Relaxed structures: In0.6875Ga0.3125As/In0.1875Al0.8125As on In0.5Al0.5As(001)

Each layer is strained to the substrate's lattice, and an alloy is one quasirandom cell.

Bulk In0.6875Ga0.3125As, strained in its (001) plane (16 As, 5 Ga and 11 In atoms), relaxed in r2SCAN+rVV10:
32
Lattice="8.3099 0 0 0 8.3099 0 0 0 12.0642" pbc="T T T"
In 4.172 4.173 0.671
In 8.294 4.175 0.667
Ga 4.175 8.292 0.675
In 8.296 8.287 0.671
As 2.189 0 2.14
As 2.078 4.152 2.208
As 6.234 4.16 2.237
As 6.126 8.298 2.169
In 2.12 2.071 3.771
In 6.193 2.069 3.778
In 2.123 6.237 3.763
In 6.195 6.237 3.77
As 0.003 2.067 5.304
As 8.305 6.244 5.274
As 4.155 2.179 5.427
As 4.169 6.133 5.398
Ga 4.171 4.175 6.883
In 8.288 4.173 6.867
In 4.175 8.296 6.863
In 8.286 8.294 6.861
As 2.178 4.252 8.324
As 6.126 4.154 8.41
As 2.076 8.215 8.38
As 6.229 0.004 8.466
In 2.108 2.083 9.801
Ga 6.188 2.075 9.813
Ga 2.116 6.234 9.794
Ga 6.199 6.236 9.804
As 0.005 6.22 11.109
As 8.209 2.087 11.194
As 4.156 6.324 11.225
As 4.243 1.984 11.309

Bulk In0.1875Al0.8125As, strained in its (001) plane (In0.1875Al0.8125As), relaxed in r2SCAN+rVV10:
{"group": "Pmm2", "cell": {"a": 8.31, "b": 8.31, "c": 11.2}, "sites": [["Al", "1a", 0, 0, 0.0617], ["Al", "1c", 0.5, 0, 0.0628], ["Al", "1c", 0.5, 0, 0.5625], ["Al", "1d", 0.5, 0.5, 0.063], ["Al", "1d", 0.5, 0.5, 0.5632], ["Al", "4i", 0.2554, 0.2483, 0.8148], ["Al", "4i", 0.2556, 0.2481, 0.3103], ["As", "2e", 0.2514, 0, 0.1854], ["As", "2e", 0.2631, 0, 0.6932], ["As", "2f", 0.2616, 0.5, 0.6953], ["As", "2f", 0.263, 0.5, 0.193], ["As", "2g", 0, 0.2384, 0.9298], ["As", "2g", 0, 0.2501, 0.4218], ["As", "2h", 0.5, 0.2487, 0.4393], ["As", "2h", 0.5, 0.25, 0.9416], ["In", "1a", 0, 0, 0.5625], ["In", "1b", 0, 0.5, 0.0623], ["In", "1b", 0, 0.5, 0.5628]]}

A superlattice of the two layers (20 Al, 48 As, 6 Ga and 22 In atoms), relaxed in r2SCAN:
96
Lattice="8.3099 0 0 0 8.3099 0 0 0 34.8962" pbc="T T T"
In 0.005 0.006 0.738
Ga 4.153 0.004 0.689
In 0.006 4.151 0.679
In 4.151 4.15 0.717
As 2.2 0.005 2.197
As 6.112 0.016 2.18
As 6.243 4.14 2.239
As 2.069 4.152 2.258
In 2.12 2.075 3.815
In 6.192 2.074 3.812
In 2.122 6.238 3.802
In 6.194 6.237 3.756
As 8.309 2.067 5.335
As 8.291 6.247 5.287
As 4.183 6.133 5.41
As 4.157 2.183 5.457
Ga 4.174 4.18 6.903
In 8.283 4.179 6.884
In 4.178 8.293 6.878
In 8.28 8.291 6.883
As 2.178 4.254 8.336
As 6.125 4.156 8.426
As 2.076 8.214 8.393
As 6.227 0.004 8.484
In 2.107 2.084 9.814
Ga 6.187 2.077 9.827
Ga 2.115 6.234 9.806
Ga 6.199 6.235 9.815
As 0.003 6.21 11.115
As 8.206 2.099 11.206
As 4.156 6.326 11.233
As 4.245 1.98 11.323
In 4.175 4.177 12.735
In 8.292 8.284 12.718
In 8.286 4.181 12.757
Ga 4.178 8.286 12.753
As 2.168 8.305 14.191
As 6.146 8.282 14.235
As 2.089 4.155 14.273
As 6.217 4.175 14.322
In 2.112 2.061 15.813
In 6.199 2.059 15.826
In 2.113 6.244 15.818
In 6.198 6.245 15.873
As 0.004 2.155 17.36
As 0.015 6.152 17.378
As 4.151 2.065 17.458
As 4.14 6.241 17.478
In 0.006 0.003 18.844
Al 4.151 0.002 18.811
Al 0.005 4.149 18.797
Al 4.151 4.148 18.792
As 2.095 4.149 20.178
As 6.217 4.152 20.169
As 2.198 0.002 20.283
As 6.115 0 20.272
Al 2.129 2.096 21.582
Al 6.183 2.096 21.574
Al 2.129 6.211 21.575
Al 6.183 6.211 21.571
As -0.001 2.077 22.817
As 0 6.231 22.813
As 4.158 2.089 23.022
As 4.157 6.219 23.018
In 0 4.155 24.391
Al 4.157 4.155 24.39
In 0 8.308 24.392
Al 4.157 8.309 24.4
As 2.19 4.155 25.846
As 6.123 4.155 25.847
As 2.176 -0.001 25.875
As 6.137 -0.001 25.877
Al 2.126 2.095 27.205
Al 6.186 2.095 27.206
Al 2.126 6.214 27.205
Al 6.186 6.214 27.205
As 0.001 2.186 28.48
As 0.001 6.123 28.478
As 4.156 2.082 28.628
As 4.157 6.228 28.627
In 0.001 -0.001 29.929
Al 0.001 4.156 29.969
Al 4.156 4.156 29.992
Al 4.157 8.309 29.975
As 2.086 4.157 31.36
As 6.226 4.156 31.363
As 2.167 8.308 31.4
As 6.145 8.309 31.403
Al 2.104 2.073 32.727
Al 6.208 2.073 32.733
Al 2.104 6.237 32.735
Al 6.208 6.238 32.738
As 0.004 2.061 34.014
As 0.002 6.25 34.024
As 4.152 2 34.116
As 4.154 6.309 34.125
